Relaxed structures: P-3m1 La2O2S(0001) on Ia-3 Y2O3(110)

11 cells of La2O2S(0001) on 2 of Y2O3(110), with [5-4-10] along [001]; the film is strained by +4.2% and −2.3% in the plane and −0.7% along its normal. The learned potential PET-MAD placed the film on the substrate, for up to three pairs of terminations. DFT then relaxed up to 6 Å on each side of the interface, with the rest of the substrate held and the rest of the film rigid, and the same atoms of each slab alone.

The strained slab of P-3m1 La2O2S(0001) alone (66 La, 66 O and 33 S atoms), relaxed in r2SCAN+rVV10:
165
Lattice="6.1113 8.6428 0 -12.2227 8.6428 0 0 0 32" pbc="T T F"
O -1.355 3.532 6.616
O 2.537 4.311 6.615
O -8.021 5.888 6.615
O -4.13 6.67 6.615
O -0.243 7.456 6.616
O 3.647 8.245 6.615
O -10.799 9.027 6.615
O -6.909 9.813 6.616
O -3.021 10.601 6.615
O 0.867 11.384 6.615
O -5.8 13.743 6.615
La -0.795 1.151 7.174
La -3.572 4.296 7.174
La 0.316 5.081 7.174
La -6.351 7.439 7.174
La -2.461 8.223 7.174
La 1.428 9.01 7.173
La -9.128 10.582 7.173
La -5.238 11.366 7.174
La -1.35 12.152 7.174
La -8.016 14.507 7.174
La -4.128 15.296 7.173
S 0.875 2.731 9.11
S -5.792 5.088 9.11
S -1.903 5.873 9.11
S 1.986 6.659 9.11
S -8.57 8.231 9.11
S -4.681 9.016 9.11
S -0.792 9.802 9.11
S 3.097 10.588 9.11
S -7.459 12.159 9.11
S -3.57 12.945 9.11
S -6.348 16.088 9.11
La -1.343 3.52 11.042
La 2.546 4.306 11.042
La -8.01 5.878 11.042
La -4.121 6.663 11.042
La -0.232 7.449 11.042
La 3.657 8.235 11.042
La -10.788 9.021 11.042
La -6.899 9.806 11.042
La -3.009 10.592 11.042
La 0.879 11.377 11.042
La -5.787 13.734 11.042
O -0.775 1.197 11.674
O -3.553 4.34 11.674
O 0.336 5.125 11.674
O -6.33 7.482 11.674
O -2.441 8.268 11.674
O 1.448 9.054 11.674
O -9.108 10.625 11.674
O -5.219 11.411 11.674
O -1.33 12.197 11.674
O -7.997 14.554 11.674
O -4.108 15.339 11.674
O -1.35 3.499 13.443
O 2.539 4.285 13.443
O -8.017 5.856 13.443
O -4.128 6.642 13.443
O -0.239 7.428 13.443
O 3.65 8.213 13.443
O -10.795 8.999 13.443
O -6.906 9.785 13.443
O -3.017 10.57 13.443
O 0.872 11.356 13.443
O -5.795 13.713 13.443
La -0.785 1.171 14.07
La -3.562 4.313 14.07
La 0.327 5.099 14.07
La -6.34 7.456 14.07
La -2.451 8.242 14.07
La 1.438 9.027 14.07
La -9.118 10.599 14.07
La -5.229 11.385 14.07
La -1.34 12.17 14.07
La -8.007 14.527 14.07
La -4.118 15.313 14.07
S 0.883 2.737 16.001
S -5.784 5.095 16.001
S -1.895 5.88 16.001
S 1.994 6.666 16.001
S -8.562 8.237 16.001
S -4.673 9.023 16.001
S -0.784 9.809 16.001
S 3.105 10.594 16.001
S -7.451 12.166 16.001
S -3.562 12.951 16.001
S -6.339 16.094 16.001
La -1.341 3.521 17.931
La 2.548 4.307 17.931
La -8.008 5.878 17.931
La -4.119 6.664 17.931
La -0.23 7.45 17.931
La 3.659 8.236 17.931
La -10.786 9.021 17.931
La -6.897 9.807 17.931
La -3.008 10.593 17.931
La 0.881 11.378 17.931
La -5.786 13.735 17.931
O -0.775 1.197 18.559
O -3.553 4.34 18.559
O 0.336 5.125 18.559
O -6.33 7.482 18.559
O -2.441 8.268 18.559
O 1.448 9.054 18.559
O -9.108 10.625 18.559
O -5.219 11.411 18.559
O -1.33 12.197 18.559
O -7.997 14.554 18.559
O -4.108 15.339 18.559
O -1.35 3.499 20.327
O 2.539 4.285 20.327
O -8.017 5.856 20.327
O -4.128 6.642 20.327
O -0.239 7.428 20.327
O 3.65 8.213 20.327
O -10.795 8.999 20.327
O -6.906 9.785 20.327
O -3.017 10.57 20.327
O 0.872 11.356 20.327
O -5.795 13.713 20.327
La -0.783 1.179 20.951
La -3.561 4.322 20.951
La 0.328 5.108 20.951
La -6.339 7.465 20.951
La -2.45 8.251 20.951
La 1.439 9.036 20.951
La -9.117 10.608 20.951
La -5.228 11.394 20.951
La -1.339 12.179 20.951
La -8.006 14.536 20.951
La -4.117 15.322 20.951
S 0.886 2.752 22.9
S -5.78 5.109 22.9
S -1.891 5.895 22.9
S 1.998 6.68 22.9
S -8.558 8.252 22.9
S -4.669 9.037 22.9
S -0.78 9.823 22.9
S 3.109 10.609 22.9
S -7.447 12.18 22.9
S -3.558 12.966 22.9
S -6.336 16.109 22.9
La -1.334 3.543 24.855
La 2.555 4.329 24.855
La -8.001 5.9 24.855
La -4.112 6.686 24.855
La -0.223 7.472 24.855
La 3.666 8.258 24.855
La -10.779 9.043 24.855
La -6.89 9.829 24.855
La -3.001 10.615 24.855
La 0.888 11.4 24.855
La -5.779 13.757 24.855
O -0.773 1.164 25.41
O -3.55 4.307 25.41
O 0.338 5.093 25.41
O -6.328 7.45 25.41
O -2.439 8.235 25.41
O 1.45 9.021 25.41
O -9.106 10.592 25.41
O -5.217 11.378 25.41
O -1.328 12.164 25.41
O -7.995 14.521 25.41
O -4.106 15.307 25.41

The interface (66 La, 186 O, 33 S and 80 Y atoms), relaxed in r2SCAN+rVV10:
365
Lattice="6.1113 8.6428 0 -12.2227 8.6428 0 0 0 51.2" pbc="T T F"
O -3.744 8.007 6.65
O 5.423 8.007 6.65
O -7.068 9.467 6.637
O 2.099 9.467 6.637
O -5.24 5.138 6.724
Y 1.737 5.123 6.684
O -8.296 13.781 6.724
Y -1.319 13.765 6.684
O -0.431 5.522 6.846
O -3.487 14.165 6.846
Y -1.753 7.263 6.898
Y -7.842 11.571 6.884
Y 1.325 11.571 6.884
Y -4.809 15.906 6.898
O 2.05 3.072 6.97
O -2.675 3.271 7.032
O -1.006 11.714 6.97
O -5.731 11.913 7.032
Y -4.915 9.826 7.057
Y 4.252 9.826 7.057
Y -4.772 6.605 8.262
Y 4.395 6.605 8.262
O -9.924 8.548 8.262
O -0.757 8.548 8.262
O -7.128 6.404 8.393
O 2.039 6.404 8.393
O -0.489 2.272 8.547
Y -1.496 4.283 8.513
O -3.545 10.914 8.547
Y -4.552 12.926 8.513
Y -7.665 8.625 8.58
Y 1.502 8.625 8.58
O -2.563 6.33 8.668
O -5.618 14.972 8.668
O -5.429 8.737 8.916
O 3.738 8.737 8.916
Y -10.536 10.656 8.865
Y -1.369 10.656 8.865
O -8.204 10.816 8.908
O 0.963 10.816 8.908
O -2.573 3.25 10.326
O -5.1 5.609 10.306
Y -1.328 7.403 10.279
O -5.628 11.893 10.326
O -8.156 14.252 10.306
Y -4.384 16.046 10.279
O -0.473 5.261 10.41
O -3.529 13.904 10.41
Y -1.347 1.367 10.49
Y -7.439 5.679 10.509
Y 1.728 5.679 10.509
Y -4.403 10.01 10.49
O 2.052 3.471 10.576
O -1.004 12.114 10.576
Y -4.769 3.394 10.73
O -8.332 7.836 10.651
O 0.835 7.836 10.651
O -11.372 9.431 10.665
O -2.205 9.431 10.665
Y -7.825 12.037 10.73
O -5.25 8.638 12.039
O 3.917 8.638 12.039
Y -1.726 4.462 12.115
O -2.329 6.713 12.12
Y -4.782 13.105 12.115
O -5.385 15.356 12.12
O -8.44 10.482 12.277
O 0.727 10.482 12.277
Y 1.528 2.161 12.358
O -0.727 2.482 12.44
Y -4.583 6.482 12.358
Y 4.583 6.482 12.358
Y -1.528 10.803 12.358
O -3.782 11.125 12.44
O -6.838 6.251 12.596
O 2.329 6.251 12.596
Y -7.441 8.502 12.602
Y 1.726 8.502 12.602
O -3.917 4.326 12.678
O -6.973 12.969 12.678
Y -1.329 0.94 13.986
Y -4.385 9.583 13.986
O 2.194 3.515 14.066
O -0.862 5.123 14.074
O -11.228 9.496 14.147
O -2.061 9.496 14.147
O -0.862 12.158 14.066
O -3.917 13.766 14.074
Y -1.726 7.282 14.23
Y -7.838 11.603 14.23
Y 1.329 11.603 14.23
Y -4.782 15.924 14.23
O -8.694 7.704 14.312
O 0.473 7.704 14.312
O -4.05 7.377 14.385
O 5.117 7.377 14.385
O -6.584 9.722 14.394
O 2.583 9.722 14.394
Y -7.838 5.542 14.473
Y 1.329 5.542 14.473
O -3.782 4.231 15.782
O -6.838 12.874 15.782
O -0.994 2.119 15.863
Y 1.329 2.301 15.858
O -4.05 10.761 15.863
Y -1.726 10.944 15.858
O -6.584 6.624 16.02
O 2.583 6.624 16.02
Y -1.528 4.321 16.101
Y -7.639 8.643 16.101
Y 1.528 8.643 16.101
Y -4.583 12.964 16.101
O -8.694 10.661 16.182
O 0.473 10.661 16.182
Y -4.385 6.342 16.344
O -2.061 6.524 16.339
Y -7.441 14.984 16.344
O -5.117 15.167 16.339
O 0.727 4.412 16.42
O -2.329 13.055 16.42
Y -4.385 3.101 17.729
Y -7.441 11.743 17.729
O -8.694 7.563 17.808
O 0.473 7.563 17.808
O -11.228 9.908 17.817
O -2.061 9.908 17.817
O -6.584 9.582 17.89
O 2.583 9.582 17.89
Y -1.329 1.361 17.972
Y -7.441 5.683 17.972
Y 1.726 5.683 17.972
Y -4.385 10.004 17.972
O -2.194 3.52 18.128
O -5.25 5.128 18.136
O -4.05 7.79 18.055
O 5.117 7.79 18.055
O -5.25 12.163 18.128
O -8.306 13.77 18.136
Y -10.893 7.703 18.215
Y -1.726 7.703 18.215
O 0.837 4.294 19.487
O -2.217 12.975 19.517
Y -7.844 8.773 19.599
Y 1.339 8.818 19.588
O -8.45 11.005 19.57
O 0.738 11.063 19.62
Y 1.51 2.133 19.821
O -2.328 6.149 19.755
Y -4.596 6.476 19.829
Y -1.514 10.819 19.808
O -5.386 14.828 19.799
Y 4.608 6.517 19.859
O -6.853 6.798 19.928
O 2.343 6.833 19.905
O -0.756 1.922 20.109
Y -1.347 4.153 20.08
O -3.759 10.547 20.104
Y -4.372 12.84 20.064
O -10.053 8.634 20.203
O -0.841 8.648 20.192
Y 1.778 5.252 21.39
Y -7.471 5.295 21.517
O -6.863 9.446 21.505
O 2.176 9.539 21.535
O -5.12 5.126 21.552
O -3.89 7.758 21.566
O 5.213 7.877 21.644
Y -7.773 11.614 21.634
O -8.161 13.833 21.605
Y -1.748 7.249 21.729
O -5.632 12.012 21.712
O 2.161 3.064 21.78
O -0.423 5.388 21.805
Y 1.32 11.627 21.819
O -1.028 11.713 21.814
Y -4.806 15.945 21.869
O -2.532 3.413 21.952
Y -4.709 9.791 22.033
O -3.602 14.05 21.954
Y -1.705 1.272 22.124
O 1.947 6.448 23.202
O -9.701 8.535 23.226
O -7.006 6.41 23.311
Y -4.694 6.428 23.315
Y 4.181 6.737 23.327
Y 1.331 8.548 23.346
O -0.939 8.671 23.303
O -0.2 2.289 23.459
Y -1.188 4.339 23.506
Y -7.467 8.541 23.463
O -3.691 11.055 23.534
Y -4.835 12.927 23.468
Y -10.262 10.605 23.589
O -2.452 6.206 23.661
Y -1.522 10.797 23.669
O -7.986 10.875 23.751
O -5.93 14.821 23.797
O -5.25 8.479 23.925
O 3.492 8.837 23.917
O 0.724 11.115 24.031
O -1.865 12.347 25.269
O -0.486 5.329 25.447
O 0.976 8.143 25.442
O -4.595 5.66 25.514
La -1.315 7.695 25.5
O -5.72 12.456 25.547
O 2.12 3.028 25.574
O 3.742 6.572 25.571
O -7.419 8.737 25.729
O -3.053 9.203 25.781
O -1.815 2.452 25.892
O -11.11 8.104 25.963
La -7.695 11.107 26.101
La 1.745 5.492 26.168
La 2.941 9.093 26.241
La 0.147 12.558 26.159
La -5.051 7.939 26.277
La -6.363 14.793 26.283
La -3.653 11.366 26.365
La 0.366 1.628 26.463
La -9.052 7.361 26.467
La -2.322 4.478 26.665
S -6.706 6.205 28.131
S -3.994 2.891 28.244
S -2.77 6.907 28.231
S -5.551 10.11 28.243
S -8.253 13.225 28.187
S -4.301 14.012 28.231
S 0.025 3.847 28.333
S 1.213 7.595 28.329
S 5.008 8.503 28.282
S -9.415 9.454 28.298
S -1.551 10.95 28.307
La -1.65 2.211 30.23
La -4.436 5.37 30.212
La -0.514 6.168 30.193
La 3.352 6.929 30.187
La -7.197 8.523 30.205
La -3.277 9.306 30.178
La 0.567 10.033 30.178
La -9.96 11.686 30.203
La -6.074 12.447 30.191
La -2.167 13.209 30.18
La -4.969 16.376 30.216
O 0.575 1.404 30.825
O -2.203 4.547 30.825
O 1.686 5.332 30.825
O -8.87 6.904 30.825
O -4.981 7.69 30.825
O -1.092 8.475 30.825
O 2.797 9.261 30.825
O -7.759 10.832 30.825
O -3.87 11.618 30.825
O 0.019 12.404 30.825
O -6.648 14.761 30.825
O -1.627 2.244 32.593
O -4.405 5.387 32.593
O -0.516 6.173 32.593
O 3.373 6.959 32.593
O -7.183 8.53 32.593
O -3.294 9.316 32.593
O 0.595 10.101 32.593
O -9.961 11.673 32.593
O -6.072 12.459 32.593
O -2.183 13.244 32.593
O -4.961 16.387 32.593
La 0.585 1.43 33.221
La -2.193 4.573 33.221
La 1.696 5.359 33.221
La -8.86 6.93 33.221
La -4.971 7.716 33.221
La -1.082 8.502 33.221
La 2.807 9.287 33.221
La -7.749 10.859 33.221
La -3.86 11.644 33.221
La 0.029 12.43 33.221
La -6.638 14.787 33.221
S -3.861 3.006 35.152
S 0.028 3.792 35.152
S -6.639 6.149 35.152
S -2.75 6.935 35.152
S 1.139 7.72 35.152
S 5.028 8.506 35.152
S -9.417 9.292 35.152
S -5.528 10.077 35.152
S -1.639 10.863 35.152
S -8.306 13.22 35.152
S -4.417 14.006 35.152
La -1.637 2.222 37.082
La -4.415 5.365 37.082
La -0.526 6.151 37.082
La 3.363 6.936 37.082
La -7.193 8.508 37.082
La -3.303 9.293 37.082
La 0.585 10.079 37.082
La -9.97 11.651 37.082
La -6.081 12.436 37.082
La -2.192 13.222 37.082
La -4.97 16.365 37.082
O 0.575 1.404 37.709
O -2.203 4.547 37.709
O 1.686 5.332 37.709
O -8.87 6.904 37.709
O -4.981 7.69 37.709
O -1.092 8.475 37.709
O 2.797 9.261 37.709
O -7.759 10.832 37.709
O -3.87 11.618 37.709
O 0.019 12.404 37.709
O -6.648 14.761 37.709
O -1.627 2.244 39.478
O -4.405 5.387 39.478
O -0.516 6.173 39.478
O 3.373 6.959 39.478
O -7.183 8.53 39.478
O -3.294 9.316 39.478
O 0.595 10.101 39.478
O -9.961 11.673 39.478
O -6.072 12.459 39.478
O -2.183 13.244 39.478
O -4.961 16.387 39.478
La 0.583 1.421 40.102
La -2.195 4.564 40.102
La 1.694 5.35 40.102
La -8.861 6.921 40.102
La -4.972 7.707 40.102
La -1.083 8.493 40.102
La 2.806 9.278 40.102
La -7.75 10.85 40.102
La -3.861 11.635 40.102
La 0.028 12.421 40.102
La -6.639 14.778 40.102
S -3.864 2.992 42.05
S 0.025 3.777 42.05
S -6.642 6.134 42.05
S -2.753 6.92 42.05
S 1.136 7.706 42.05
S 5.025 8.492 42.05
S -9.42 9.277 42.05
S -5.531 10.063 42.05
S -1.642 10.849 42.05
S -8.309 13.206 42.05
S -4.42 13.992 42.05
La -1.643 2.2 44.005
La -4.421 5.343 44.005
La -0.532 6.129 44.005
La 3.357 6.914 44.005
La -7.199 8.486 44.005
La -3.31 9.271 44.005
La 0.579 10.057 44.005
La -9.977 11.629 44.005
La -6.088 12.414 44.005
La -2.199 13.2 44.005
La -4.977 16.343 44.005
O 0.573 1.437 44.561
O -2.205 4.579 44.561
O 1.684 5.365 44.561
O -8.872 6.937 44.561
O -4.983 7.722 44.561
O -1.094 8.508 44.561
O 2.795 9.294 44.561
O -7.761 10.865 44.561
O -3.872 11.651 44.561
O 0.017 12.437 44.561
O -6.65 14.794 44.561
